Relaxed structures: I4/mmm In(101) on Fd-3m Ge(111)

4 cells of In(101) on 3 of Ge(111), with [1-1-1] along [1-21]; the film is strained by +4.8% and +4.1% in the plane and −7.5% along its normal. The learned potential PET-MAD placed the film on the substrate, for up to three pairs of terminations. DFT then relaxed up to 6 Å on each side of the interface, with the rest of the substrate held and the rest of the film rigid, and the same atoms of each slab alone.

The interface (Ge42H3In20), relaxed in r2SCAN+rVV10:
65
Lattice="0 6.9296 0 -6.0012 -3.4648 0 0 0 48" pbc="T T F"
H -5.991 1.156 6.683
H -1.99 1.156 6.683
H -3.99 4.621 6.683
Ge -5.992 1.157 8.225
Ge -1.992 1.157 8.225
Ge -3.992 4.622 8.225
Ge -5.993 -1.153 9.004
Ge -3.993 2.312 9.004
Ge -1.992 5.776 9.004
Ge -5.994 -1.154 11.449
Ge -3.993 2.311 11.449
Ge -1.993 5.775 11.449
Ge -3.994 0.001 12.271
Ge -5.994 3.465 12.271
Ge -1.993 3.465 12.271
Ge -4.001 0 14.72
Ge 0 0 14.72
Ge -2 3.465 14.72
Ge -4.001 -2.31 15.537
Ge -2 1.155 15.537
Ge 0 4.62 15.537
Ge -4.001 -2.31 17.987
Ge -2 1.155 17.987
Ge 0 4.62 17.987
Ge -2 -1.155 18.804
Ge -4.001 2.31 18.804
Ge 0 2.31 18.804
Ge -2 -1.155 21.254
Ge -4.001 2.31 21.254
Ge 0 2.31 21.254
Ge -4.001 0 22.07
Ge 0 0 22.07
Ge -2 3.465 22.07
Ge -3.998 -0.003 24.53
Ge -5.999 3.463 24.517
Ge -1.998 3.462 24.532
Ge -1.99 1.146 25.345
Ge -5.996 1.162 25.338
Ge -4.006 4.612 25.342
Ge -4.002 -2.31 27.805
Ge -5.992 1.149 27.801
Ge -2.002 1.146 27.809
Ge -3.989 2.312 28.671
Ge -0.008 2.313 28.668
Ge -1.995 5.752 28.66
In -5.951 3.457 31.061
In -2.815 -1.444 31.273
In -5.762 -0.256 31.261
In -3.236 1.715 31.269
In -1.935 3.473 33.53
In -4.941 -1.849 33.75
In -5.048 1.763 33.75
In -1.864 0.072 33.762
In -3.955 0 36.21
In -0.955 1.732 36.21
In -3.955 3.465 36.21
In -0.955 5.197 36.21
In -5.964 0.007 38.676
In -2.963 1.739 38.676
In -5.964 3.472 38.676
In -2.963 5.204 38.676
In -4.971 -1.711 41.268
In -1.97 0.022 41.268
In -4.971 1.754 41.268
In -1.97 3.487 41.268

The strained slab of I4/mmm In(101) alone (In20), relaxed in r2SCAN+rVV10:
20
Lattice="0 6.9296 0 -6.0012 -3.4648 0 0 0 24" pbc="T T F"
In -5.878 0.041 6.987
In -2.878 1.773 6.987
In -5.878 3.506 6.987
In -2.878 5.238 6.987
In -4.901 -1.711 9.535
In -1.901 0.021 9.535
In -4.901 1.753 9.535
In -1.901 3.486 9.535
In -3.921 0.011 11.998
In -0.92 1.744 11.998
In -3.921 3.476 11.998
In -0.92 5.208 11.998
In -5.93 0.018 14.464
In -2.929 1.751 14.464
In -5.93 3.483 14.464
In -2.929 5.216 14.464
In -4.937 -1.699 17.055
In -1.936 0.033 17.055
In -4.937 1.765 17.055
In -1.936 3.498 17.055
